Relaxed structures: amorphous Si20Se50Te30

A learned potential made each cell by melting and quenching, and DFT then relaxed it at 0 K.

A cell of the glass, with its volume free (50 Se, 20 Si and 30 Te atoms), relaxed in r2SCAN+rVV10:
100
Lattice="14.8056 0 0 0 14.8056 0 0 0 14.8056" pbc="T T T"
Si 4.197 7.781 0.25
Te 10.711 2.965 0.438
Si 1.415 7.127 0.401
Te 8.186 0.262 0.78
Si 13.413 7.534 0.859
Te 12.937 10.964 0.886
Se 6.12 6.798 0.967
Se 14.732 5.721 1.405
Te 6.247 13.181 1.406
Si 7.271 8.669 1.62
Te 2.571 12.092 1.597
Se 10.755 12.07 1.665
Se 11.238 4.97 1.899
Se 2.706 8.259 1.905
Te 3.35 3.758 2.041
Se 14.657 14.054 2.169
Te 4.692 1.244 2.35
Se 13.275 9.06 2.59
Se 9.057 7.916 2.828
Se 5.816 9.936 2.837
Se 12.79 0.402 3.007
Se 7.758 4.293 3.38
Si 11.407 13.413 3.409
Te 7.538 11.626 3.646
Te 1.504 13.03 3.959
Se 9.421 14.375 4.062
Si 8.054 6.404 4.239
Si 2.893 4.079 4.512
Se 11.239 2.815 4.71
Te 3.507 0.849 4.875
Se 2.662 6.334 4.921
Se 13.52 6.609 4.934
Se 6.021 7.001 5.042
Se 12.224 11.973 4.961
Si 9.198 3.816 5.086
Se 0.787 3.415 5.209
Te 4.419 11.966 5.492
Si 10.138 1.052 5.678
Se 4.569 3.105 5.723
Si 0.648 5.628 5.713
Se 9.594 5.93 5.872
Se 8.228 10.091 5.918
Se 14.48 14.767 6.229
Se 0.071 9.712 6.287
Se 8.287 2.153 6.412
Si 6.575 8.709 6.491
Si 12.705 13.393 6.687
Te 6.383 13.397 6.829
Si 13.847 7.757 6.896
Te 4.209 9.657 7.039
Se 11.067 -0.001 7.476
Se 0.486 6.326 7.9
Se 2.594 1.007 7.985
Se 1.788 12.295 8.003
Se 12.022 8.327 8.144
Si 0.013 10.902 8.245
Si 0.891 14.382 8.158
Te 4.165 5.216 8.267
Se 7.457 7.749 8.415
Se 12.816 12 8.517
Se 11.434 4.592 8.581
Se 0.057 3.193 8.961
Te 5.307 14.738 9.022
Te 8.116 14.479 9.398
Te 8.027 4.34 9.498
Se 3.761 7.487 9.466
Si 11.831 6.593 9.624
Si 5.844 8.363 9.903
Se 5.352 10.606 9.854
Se 0.558 9.565 10.037
Si 13.067 4.008 10.076
Se 14.451 14.541 10.072
Te 5.391 3.87 10.27
Si 0.566 1.734 10.634
Se 2.85 1.768 10.852
Te 8.684 2.033 10.885
Se 13.58 6.058 10.991
Se 10.093 7.256 10.965
Se 2.808 12.867 11.112
Te 10.369 10.884 11.312
Se 12.244 2.515 11.591
Se 6.719 11.395 11.742
Te 0.852 11.342 11.848
Se 6.659 7.623 11.925
Te 11.738 8.684 12.352
Te 11.405 13.075 12.504
Se 14.422 2.384 12.619
Te 8.937 14.287 13.013
Si 6.492 9.584 13.098
Te 4.208 13.167 13.22
Te 3.029 2.485 13.4
Te 8.925 4.123 13.497
Se 3.003 6.277 13.811
Te 5.647 1.546 13.901
Se 4.435 9.791 14.042
Se 14.775 8.498 14.063
Se 6.594 3.876 14.508
Se 8.221 9.736 14.612
Te 11.181 6.818 14.785
Te 2.281 14.506 14.794

A cell of the glass, with its volume free (50 Se, 20 Si and 30 Te atoms), relaxed in r2SCAN+rVV10:
100
Lattice="14.9476 0 0 0 14.9476 0 0 0 14.9476" pbc="T T T"
Te 0.814 1.752 0.027
Se 7.755 5.242 0.452
Te 14.778 8.433 0.538
Te 3.255 0.596 0.641
Se 3.119 5.789 0.65
Te 6.081 8.892 0.703
Si 10.78 10.687 1.474
Se 9.798 12.743 1.613
Si 1.377 6.855 1.697
Te 8.807 1.629 1.754
Se 9.361 8.935 1.814
Se 13.373 14.445 1.877
Se 14.662 5.288 2.024
Te 1.389 3.375 2.198
Te 2.746 13.741 2.634
Se 11.994 2.876 2.843
Se 5.265 10.185 2.839
Si 11.715 13.141 2.804
Se 12.442 10.98 3.019
Te 6.921 14.624 3.163
Se 6.144 6.605 3.436
Se 4.792 3.311 3.484
Si 12.746 0.846 3.593
Se 2.087 7.744 3.697
Se 8.465 3.039 3.826
Si 6.491 1.948 4.271
Si 6.004 8.684 4.4
Se 11.22 14.41 4.625
Se 2.867 0.374 4.653
Si 4.809 5.288 4.709
Se 2.512 5.681 4.742
Si 12.628 3.308 5.009
Se 8.057 9.552 4.998
Se 5.885 13.001 5.047
Se 14.189 1.645 5.201
Se 9.345 6.068 5.296
Se 13.073 5.494 5.411
Si 4.655 14.615 5.935
Se 4.607 8.74 6.206
Si 8.986 8.028 6.425
Se 5.94 1.567 6.47
Se 10.953 2.935 6.523
Si 11.067 5.213 6.546
Se 0.478 13.381 6.522
Se 5.497 5.044 6.89
Se 10.933 9.136 6.905
Te 8.425 14.751 7.27
Se 1.969 1.82 7.508
Si 5.6 7.246 7.628
Se 14.103 7.757 7.863
Se 4.018 13.686 7.931
Si 1.889 14.536 7.914
Se 7.755 7.673 8.326
Se 1.773 10.348 8.281
Te 10.484 13.193 8.287
Si 0.41 12.204 8.479
Si 11.905 7.901 8.604
Se 11.006 5.813 8.731
Se 8.309 3.686 8.883
Se 8.945 11.281 8.874
Se 14.224 4.137 9.2
Si 14.873 9.372 9.23
Se 13.468 11.214 9.278
Se 2.827 4.706 9.413
Te 8.905 1.41 9.504
Si 2.986 2.442 9.482
Se 4.546 7.433 9.631
Se 5.06 1.483 9.704
Se 1.046 13.867 9.928
Te 5.626 9.818 10.124
Te 12.925 2.402 10.541
Te 7.321 12.624 10.479
Si 0.999 4.087 10.7
Se 11.668 8.764 10.656
Te 3.317 10.994 11.136
Te 6.216 3.302 11.156
Se 1.715 1.974 11.304
Se 0.554 8.557 11.272
Te 13.508 6.919 11.673
Te 12.246 14.197 11.691
Se 8.603 6.223 11.82
Te 5.129 14.163 12.349
Se 0.564 5.166 12.617
Te 14.832 11.363 12.618
Te 8.886 11.951 12.643
Te 12.689 3.78 12.928
Te 8.04 8.45 12.972
Te 9.905 14.454 13.115
Se 10.099 3.209 13.172
Te 4.536 3.509 13.35
Se 14.093 13.807 13.386
Te 4.141 11.876 13.617
Si 9.32 5.265 13.781
Se 11.508 10.184 14.298
Te 3.852 7.952 14.373
Te 7.023 2.776 14.556
Se 11.12 6.473 14.555
Si 10.025 8.453 14.614
Te 6.607 14.705 14.573
Te 1.24 10.836 14.927

A cell of the glass, with its volume free (50 Se, 20 Si and 30 Te atoms), relaxed in r2SCAN+rVV10:
100
Lattice="14.7903 0 0 0 14.7903 0 0 0 14.7903" pbc="T T T"
Se 6.543 7.374 0.139
Si 10.489 14.718 0.329
Se 3.349 1.718 0.847
Se 11.883 12.977 0.772
Si 0.746 8.949 0.887
Si 2.788 14.272 0.851
Te 11.796 4.986 1.018
Te 10.834 7.518 1.339
Te 4.202 5.854 1.548
Se 8.154 10.977 1.625
Si 5.031 12.9 1.918
Se 2.737 9.227 1.958
Te 8.372 4.535 2.168
Se 6.478 14.6 2.22
Se 9.804 0.447 2.454
Se 5.933 10.85 2.451
Se 14.211 8.381 2.672
Te 0.97 4.841 2.835
Te 5.8 3.992 2.944
Se 2.957 13.249 2.887
Si 11.09 13.384 2.895
Te 8.584 7.183 3.09
Te 9.648 11.414 3.672
Te 13.135 4.73 3.755
Si 1.378 8.789 3.783
Te 12.839 1.671 4.037
Te 0.785 1.03 4.124
Se 5.985 7.118 4.517
Se 12.59 13.695 4.519
Se 1.845 3.261 4.658
Te 6.911 14.3 4.747
Se 2.206 7.033 5.007
Se 0.902 10.625 5.044
Te 9.873 2.081 5.535
Te 7.014 2.157 5.471
Te 11.834 9.199 5.52
Te 6.94 9.342 5.511
Se 4.306 11.892 5.796
Se 10.819 5.774 6.488
Si 2.647 10.453 6.501
Se 4.443 4.149 6.626
Te 6.526 5.636 6.694
Se 13.775 8.021 6.739
Se 3.099 8.281 6.921
Se 9.794 12.025 6.955
Se 8.59 8.401 7.153
Te 0.829 0.238 7.501
Se 14.406 4.614 7.576
Si 12.747 6.208 7.623
Si 11.518 10.657 7.562
Te 10.431 3.549 7.742
Se 13.561 11.611 7.87
Si 3.99 12.708 7.912
Te 3.504 0.403 8.003
Se 7.985 0.086 8.205
Se 2.272 11.343 8.567
Te 3.089 4.76 8.694
Si 9.788 13.53 8.655
Se 11.693 14.776 8.743
Te 7.32 4.002 9.233
Te 7.018 8.411 9.263
Se 11.016 9.384 9.417
Se 5.608 12.013 9.404
Si 13.149 13.165 9.496
Si 13.944 4.658 9.815
Se 12.246 6.145 9.871
Si 7.146 13.617 9.939
Se 0.284 14.187 9.99
Te 8.348 6.377 10.446
Te 4.869 3.678 10.565
Se 9.053 12.55 10.59
Se 13.479 2.645 10.758
Se 0.004 9.419 10.793
Si 12.584 10.054 10.937
Se 0.923 5.328 11.142
Se 9.674 1.718 11.232
Te 4.319 7.733 11.247
Se 12.392 12.281 11.464
Se 6.193 0.095 11.592
Se 2.228 1.8 11.958
Si 0.48 3.261 12.022
Si 8.123 0.795 12.625
Te 5.899 5.926 12.833
Te 6.704 10.78 12.813
Se 12.036 8.938 12.862
Si 14.328 9.078 13.009
Se 10.684 4.977 13.071
Te 4.222 9.694 13.114
Si 9.996 2.89 13.191
Te 8.37 8.634 13.563
Se 8.842 13.788 13.841
Se 3.845 4.852 14.038
Se 0.634 7.349 14.028
Se 7.847 2.552 14.068
Si 1.618 1.651 14.172
Se 11.651 1.69 14.287
Se 0.137 3.378 14.277
Se 0.147 10.766 14.445
Se 4.409 13.101 14.507
Se 0.745 14.376 14.643

A cell of the glass, with its volume free (50 Se, 20 Si and 30 Te atoms), relaxed in r2SCAN+rVV10:
100
Lattice="14.7648 0 0 0 14.7648 0 0 0 14.7648" pbc="T T T"
Te 14.062 10.955 0.039
Te 8.966 5.508 0.696
Te 3.988 6.952 0.816
Se 8.463 2.977 0.968
Te 0.67 8.743 1.077
Te 1.45 13.281 1.089
Te 3.31 0.589 1.623
Se 10.455 9.933 1.662
Te 3.298 9.426 1.829
Si 8.154 9.924 1.782
Si 12.131 2.6 1.905
Se 12.883 6.752 1.933
Te 12.714 13.545 1.918
Se 14.403 2.699 2.091
Se 5.173 3.513 2.066
Se 2.314 5.55 2.154
Se 11.096 0.653 2.603
Si 7.256 3.147 2.903
Se 7.201 8.303 3.132
Se 7.822 11.758 3.136
Se 10.982 3.983 3.289
Si 3.781 4.543 3.599
Te 14.328 8.876 3.621
Si 12.42 5.698 3.821
Se 7.63 1.217 4.095
Te 3.786 14.112 4.135
Te 0.354 14.42 4.068
Se 7.795 4.704 4.468
Se 2.3 3.139 4.615
Si 7.202 10.067 4.569
Te 1.576 10.647 4.606
Se 14.223 5.109 5.126
Se 4.825 5.939 5.093
Te 13.196 1.121 5.432
Se 11.212 6.862 5.405
Se 5.129 10.317 5.477
Se 0.032 12.395 5.605
Si 8.166 2.769 5.675
Te 3.808 1.539 5.865
Se 2.781 6.777 5.957
Se 11.071 12.416 6.081
Se 8.673 9.539 6.242
Se 7.469 13.155 6.495
Se 10.282 2.807 6.571
Si 13.095 6.407 6.617
Se 14.273 8.387 6.94
Si 9.105 11.643 6.967
Se 3.888 13.346 7.049
Si 5.602 11.932 7.063
Se 14.729 2.174 7.156
Se 6.963 2.615 7.595
Se 2.391 5.421 7.836
Si 11.58 12.47 8.311
Si 9.012 3.29 8.413
Se 5.345 7.719 8.422
Te 0.871 0.14 8.469
Se 12.909 5.12 8.505
Se 8.938 5.569 8.727
Se 2.508 10.14 8.656
Se 11.004 8.359 8.798
Si 13.137 9.184 8.783
Se 11.804 14.691 8.804
Se 13.519 11.431 8.983
Se 6.14 11.168 9.184
Se 9.651 11.644 9.196
Si 3.911 6.251 9.399
Si 4.545 9.57 9.499
Si 12.238 6.772 9.929
Te 2.492 12.353 9.952
Se 5.414 4.651 10.082
Te 4.303 0.801 10.283
Se 9.818 2.286 10.277
Te 13.71 0.252 10.449
Se 1.761 3.611 10.481
Se 13.962 8.117 10.64
Si 3.965 3.192 11.035
Si 9.163 5.506 10.996
Se 2.721 7.143 11.136
Te 6.751 0.09 11.35
Se 8.411 3.526 11.842
Se 11.333 5.808 11.765
Se 7.895 7.214 11.819
Te 4.346 8.96 11.957
Te 0.777 11.355 12.187
Te 10.64 10.062 12.293
Si 1.654 3.515 12.765
Te 10.43 14.326 12.773
Se 3.866 3.472 13.324
Te 2.592 13.111 13.274
Se 0.608 1.592 13.409
Te 8.991 11.964 13.362
Te 6.885 5.744 13.612
Se 0.32 5.059 13.78
Te 12.848 13.893 13.886
Te 6.155 14.271 13.965
Te 5.109 11.696 14.086
Se 11.901 3.032 14.423
Te 10.879 8.333 14.508
Se 7.189 9.771 14.507
Si 14.161 3.122 14.607

A cell of the glass, with its volume free (50 Se, 20 Si and 30 Te atoms), relaxed in r2SCAN+rVV10:
100
Lattice="14.8191 0 0 0 14.8191 0 0 0 14.8191" pbc="T T T"
Te 0.353 3.686 0.323
Se 8.4 14.362 0.469
Se 0.222 13.46 0.556
Te 4.447 4.733 0.85
Se 9.495 10.645 0.802
Se 3.087 9.143 0.974
Se 10.117 5.109 1.055
Te 14.358 11.173 1.517
Si 4.717 10.644 1.563
Te 13.112 7.784 1.706
Si 9.424 12.763 1.692
Te 1.632 1.954 2.093
Te 14.159 0.447 2.196
Se 6.287 9.206 2.462
Se 11.474 13.277 2.578
Si 8.206 10.412 2.685
Se 4.222 12.554 2.712
Te 14.166 5.483 2.849
Te 3.095 6.154 2.801
Se 9.268 3.837 2.9
Te 6.777 4.305 3.245
Se 7.81 12.55 3.293
Te 10.467 0.381 3.929
Se 9.636 9.322 4.067
Se 0.95 12.383 4.292
Te 13.079 7.5 4.623
Si 3.166 11.863 4.619
Te 6.938 6.652 4.767
Te 1.032 8.538 4.874
Se 7.082 0.965 5.117
Te 13.577 2.889 5.058
Te 3.409 1.875 5.2
Te 3.451 4.778 5.163
Se 3.567 9.804 5.344
Si 0.176 10.755 5.715
Se 12.735 11.087 5.698
Se 10.023 13.786 6.036
Te 8.246 9.425 6.248
Te 3.659 13.58 6.455
Te 0.452 4.425 6.562
Te 7.848 4.739 6.574
Si 8.279 0.204 6.844
Se 5.942 12.343 6.816
Te 5.541 2.256 6.934
Te 11.193 2.545 6.866
Te 10.512 5.757 6.997
Se 13.327 14.294 7.325
Te 13.566 6.406 7.549
Si 13.401 12.06 7.681
Te 10.127 8.394 7.901
Se 0.677 11.16 7.904
Se 8.865 1.875 8.282
Te 1.736 7.248 8.258
Se 4.381 7.626 8.349
Se 7.107 13.687 8.321
Se 3.72 3.892 8.616
Se 7.289 5.465 8.96
Se 1.083 1.403 9.11
Te 12.473 3.321 9.205
Si 5.004 5.616 9.199
Si 14.029 0.137 9.401
Se 10.193 12.483 9.399
Se 12.247 11.259 9.471
Se 6.977 9.069 10.073
Se 1.609 5.866 10.448
Se 3.842 13.892 10.43
Se 12.337 1.17 10.539
Si 1.751 14.754 10.729
Se 0.004 13.288 10.763
Se 14.177 8.967 11.011
Se 5.493 2.365 11.215
Se 5.417 5.784 11.525
Si 9.897 12.08 11.646
Si 5.746 8.043 11.706
Se 8.684 0.85 11.81
Si 0.169 6.995 11.812
Se 3.678 9.043 11.775
Si 8.028 9.865 11.936
Te 9.621 4.833 12.046
Se 10.317 9.836 11.963
Si 4.192 0.658 12.054
Se 13.564 5.214 12.108
Se 7.683 12.144 12.113
Se 2.046 1.036 12.702
Si 6.829 1.614 12.898
Se 11.298 13.326 13.017
Te 11.526 6.433 13.138
Si 14.814 9.692 13.111
Se 1.576 11.367 13.109
Se 7.114 8.46 13.498
Si 9.872 0.176 13.654
Te 2.526 4.595 13.663
Si 3.42 10.142 13.738
Se 5.431 0.103 13.869
Se 0.784 7.699 13.918
Si 9.569 3.586 14.238
Se 12.995 10.461 14.247
Se 5.122 11.536 14.313
Se 11.14 1.904 14.467
Se 7.381 2.994 14.635

A cell of the glass, with its volume free (50 Se, 20 Si and 30 Te atoms), relaxed in r2SCAN+rVV10:
100
Lattice="14.9127 0 0 0 14.9127 0 0 0 14.9127" pbc="T T T"
Se 8.398 11.868 0.034
Se 4.636 12.452 0.099
Se 3.568 1.327 0.602
Se 12.603 2.933 0.585
Te 13.778 10.655 0.626
Te 1.47 9.771 0.79
Si 14.132 1.31 1.079
Te 3.511 4.088 1.108
Se 3.476 6.939 1.224
Se 6.676 0.373 1.697
Si 8.929 0.118 1.881
Se 12.92 14.511 1.944
Se 0.146 5.781 1.97
Se 11.614 6.613 1.98
Se 1.547 13.476 2.004
Si 1.542 7.616 2.137
Te 7.746 6.795 2.213
Si 2.385 0.647 2.383
Te 5.647 13.04 2.354
Se 0.654 2.169 2.658
Te 9.741 2.361 2.654
Te 5.527 3.963 3.051
Si 14.573 13.711 3.323
Si 13.255 5.841 3.387
Se 9.574 13.429 3.377
Si 9.926 6.861 3.487
Se 4.761 9.713 3.512
Se 13.76 11.673 3.967
Se 12.827 3.691 4.123
Se 3.606 0.504 4.325
Se 1.337 8.096 4.398
Se 10.091 8.968 4.4
Te 3.77 2.975 4.899
Si 2.91 9.678 4.861
Se 8.845 2.018 5.032
Se 2.329 11.86 5.141
Se 14.84 0.119 5.163
Se 9.688 5.311 5.151
Si 8.968 14.645 5.226
Se 13.196 6.863 5.436
Se 6.879 7.148 5.533
Si 5.698 9.123 5.524
Si 11.883 4.996 5.745
Se 6.862 13.907 5.677
Si 0.153 11.682 5.865
Si 8.57 8.63 6.074
Se 7.332 10.544 6.241
Te 0.694 3.573 6.515
Te 10.897 11.899 6.672
Se 3.835 8.899 6.815
Se 10.616 14.451 6.769
Se 14.481 13.514 7.078
Se 14.623 9.843 7.18
Te 6.281 0.462 7.705
Se 1.93 5.41 7.764
Se 11.649 4.292 7.872
Te 9.923 8.033 8.098
Te 5.263 5.308 8.207
Te 13.715 2.755 8.271
Te 3.254 11.787 8.87
Se 11.43 11.346 9.037
Te 14.013 11.275 9.21
Te 3.329 3.561 9.257
Se 6.179 8.922 9.313
Se 6.924 13.532 9.359
Te 2.141 14.17 9.615
Te 7.566 5.103 9.671
Si 8.019 7.633 9.708
Se 9.307 1.427 9.784
Se 14.09 6.66 9.937
Te 3.101 7.757 10.318
Se 5.276 2.046 10.527
Se 13.153 0.208 10.803
Si 8.321 14.581 10.85
Te 2.156 10.292 11.003
Si 1.089 6.482 11.159
Te 11.332 1.99 11.292
Te 3.597 0.467 11.626
Si 6.412 9.203 11.588
Te 1.811 4.096 11.679
Se 9.863 13.099 11.691
Se 8.549 8.4 11.798
Se 6.16 11.449 11.889
Si 13.314 7.024 12.081
Se 11.871 8.765 12.284
Se 7.128 0.056 12.803
Te 13.468 10.71 12.816
Se 11.996 5.387 12.929
Se 4.921 8.164 12.971
Te 13.538 14.062 13.059
Te 13.744 3.429 13.198
Se 0.388 7.266 13.189
Te 5.032 4.038 13.586
Si 8.81 13.677 13.623
Se 0.372 0.848 14.015
Si 6.355 11.224 14.146
Te 7.523 3.436 14.471
Te 8.567 5.963 14.647
Se 6.389 9.006 14.702
Se 10.218 0.011 14.899
